Relaxed crystal structures

Ba2Pd5Au12 (R-3m), relaxed in r2SCAN:
{"group": "R-3m", "cell": {"a": 9.629, "c": 13.86}, "sites": [["Ba", "6c", 0, 0, 0.3355], ["Pd", "6c", 0, 0, 0.0985], ["Pd", "9d", 0.5, 0, 0.5], ["Au", "18f", 0.2972, 0, 0], ["Au", "18h", 0.1642, 0.8358, 0.1793]]}

Au32N (Pm-3m), no spin, relaxed in r2SCAN:
{"group": "Pm-3m", "cell": {"a": 8.306}, "sites": [["N", "1a", 0, 0, 0], ["Au", "6e", 0.2711, 0, 0], ["Au", "8g", 0.2497, 0.2497, 0.2497], ["Au", "12h", 0.2557, 0.5, 0], ["Au", "6f", 0.2526, 0.5, 0.5]]}

Au32O (Pm-3m), no spin, relaxed in r2SCAN:
{"group": "Pm-3m", "cell": {"a": 8.314}, "sites": [["O", "1a", 0, 0, 0], ["Au", "6e", 0.2796, 0, 0], ["Au", "8g", 0.2476, 0.2476, 0.2476], ["Au", "12h", 0.2586, 0.5, 0], ["Au", "6f", 0.2542, 0.5, 0.5]]}

Au32C (Pm-3m), no spin, relaxed in r2SCAN:
{"group": "Pm-3m", "cell": {"a": 8.302}, "sites": [["C", "1a", 0, 0, 0], ["Au", "6e", 0.2633, 0, 0], ["Au", "8g", 0.2522, 0.2522, 0.2522], ["Au", "12h", 0.2528, 0.5, 0], ["Au", "6f", 0.2508, 0.5, 0.5]]}
